Relaxed crystal structures

BaTaS3 (P63/mmc), relaxed in PBE:
{"group": "P6_3/mmc", "cell": {"a": 6.926, "c": 5.725}, "sites": [["Ba", "2c", "1/3", "2/3", 0.25], ["Ta", "2a", 0, 0, 0], ["S", "6h", 0.8299, 0.6598, 0.25]]}

BaZrS3 (Pnma), relaxed in PBE:
{"group": "Pnma", "cell": {"a": 7.159, "b": 10.03, "c": 7.034}, "sites": [["Ba", "4c", 0.0505, 0.25, 0.0114], ["Zr", "4b", 0, 0, 0.5], ["S", "4c", 0.4931, 0.25, -0.065], ["S", "8d", 0.2893, 0.034, 0.2894]]}

BaLaCuS3 (Cmcm), relaxed in PBE:
{"group": "Cmcm", "cell": {"a": 4.151, "b": 13.561, "c": 10.841}, "sites": [["Ba", "4c", 0, 0.7458, 0.25], ["La", "4a", 0, 0, 0], ["Cu", "4c", 0, 0.4693, 0.25], ["S", "8f", 0, 0.3656, 0.0773], ["S", "4c", 0, 0.0687, 0.25]]}

Ba2ScTaS6 (P21/c), relaxed in PBE:
{"group": "P2_1/n", "cell": {"a": 6.96, "b": 7.02, "c": 9.886, "beta": 89.87}, "sites": [["Ba", "4e", 0.0089, 0.0439, 0.2498], ["Sc", "2c", 0, 0.5, 0], ["Ta", "2b", 0.5, 0, 0], ["S", "4e", -0.0573, 0.4974, 0.2558], ["S", "4e", 0.2909, 0.28, 0.0296], ["S", "4e", 0.2786, 0.2905, 0.4695]]}

KBa2VS5 (I4/mcm), relaxed in PBE:
{"group": "I4/mcm", "cell": {"a": 8.694, "c": 13.466}, "sites": [["K", "4a", 0, 0, 0.25], ["Ba", "8h", 0.6684, 0.1684, 0], ["V", "4b", 0, 0.5, 0.25], ["S", "4c", 0, 0, 0], ["S", "16l", 0.1392, 0.6392, 0.1536]]}

BaCuVS4 (I-4), relaxed in PBE:
{"group": "I-4", "cell": {"a": 7.765, "c": 5.365}, "sites": [["Ba", "2a", 0, 0, 0], ["V", "2c", 0, 0.5, 0.25], ["Cu", "2d", 0, 0.5, 0.75], ["S", "8g", 0.1968, 0.3808, 0.0198]]}

BaCuVS4 (P4/nbm), relaxed in PBE:
{"group": "P4/nbm", "origin": 2, "cell": {"a": 8.025, "c": 5.527}, "sites": [["Ba", "2a", 0.25, 0.25, 0], ["Cu", "2d", 0.75, 0.25, 0.5], ["V", "2c", 0.75, 0.25, 0], ["S", "8m", 0.095, 0.905, 0.2328]]}

LiBaVS4 (Ama2), relaxed in PBE:
{"group": "Ama2", "cell": {"a": 10.829, "b": 10.582, "c": 6.365}, "sites": [["Ba", "4a", 0, 0, 0], ["V", "4b", 0.25, 0.2794, -0.0138], ["Li", "4b", 0.25, 0.1707, 0.422], ["S", "8c", 0.0899, 0.269, 0.1883], ["S", "4b", 0.25, 0.1115, 0.7934], ["S", "4b", 0.25, 0.4438, 0.7856]]}

LiBaVS4 (I222), relaxed in PBE:
{"group": "I222", "cell": {"a": 7.908, "b": 7.664, "c": 6.004}, "sites": [["Ba", "2a", 0, 0, 0], ["V", "2b", 0.5, 0, 0], ["Li", "2d", 0, 0.5, 0], ["S", "8k", 0.3435, 0.1595, 0.2129]]}

BaCuVS4 (Ama2), relaxed in PBE:
{"group": "Ama2", "cell": {"a": 11.193, "b": 11.171, "c": 5.543}, "sites": [["Ba", "4a", 0, 0, 0], ["V", "4b", 0.25, 0.2616, -0.0123], ["Cu", "4b", 0.25, 0.2583, 0.4874], ["S", "8c", 0.0924, 0.2588, 0.2178], ["S", "4b", 0.25, 0.103, 0.7611], ["S", "4b", 0.25, 0.4186, 0.7532]]}

LiBaVS4 (P4/nbm), relaxed in PBE:
{"group": "P4/nbm", "origin": 2, "cell": {"a": 7.972, "c": 6.1}, "sites": [["Ba", "2a", 0.25, 0.25, 0], ["Li", "2d", 0.75, 0.25, 0.5], ["V", "2c", 0.75, 0.25, 0], ["S", "8m", 0.0975, 0.9025, 0.2141]]}

NaBaVS4 (Ama2), relaxed in PBE:
{"group": "Ama2", "cell": {"a": 10.696, "b": 10.516, "c": 6.851}, "sites": [["Ba", "4a", 0, 0, 0], ["V", "4b", 0.25, 0.2797, 0.9726], ["Na", "4b", 0.25, 0.1798, 0.4415], ["S", "8c", 0.0842, 0.2837, 0.1521], ["S", "4b", 0.25, 0.1006, 0.8186], ["S", "4b", 0.25, 0.431, 0.7569]]}
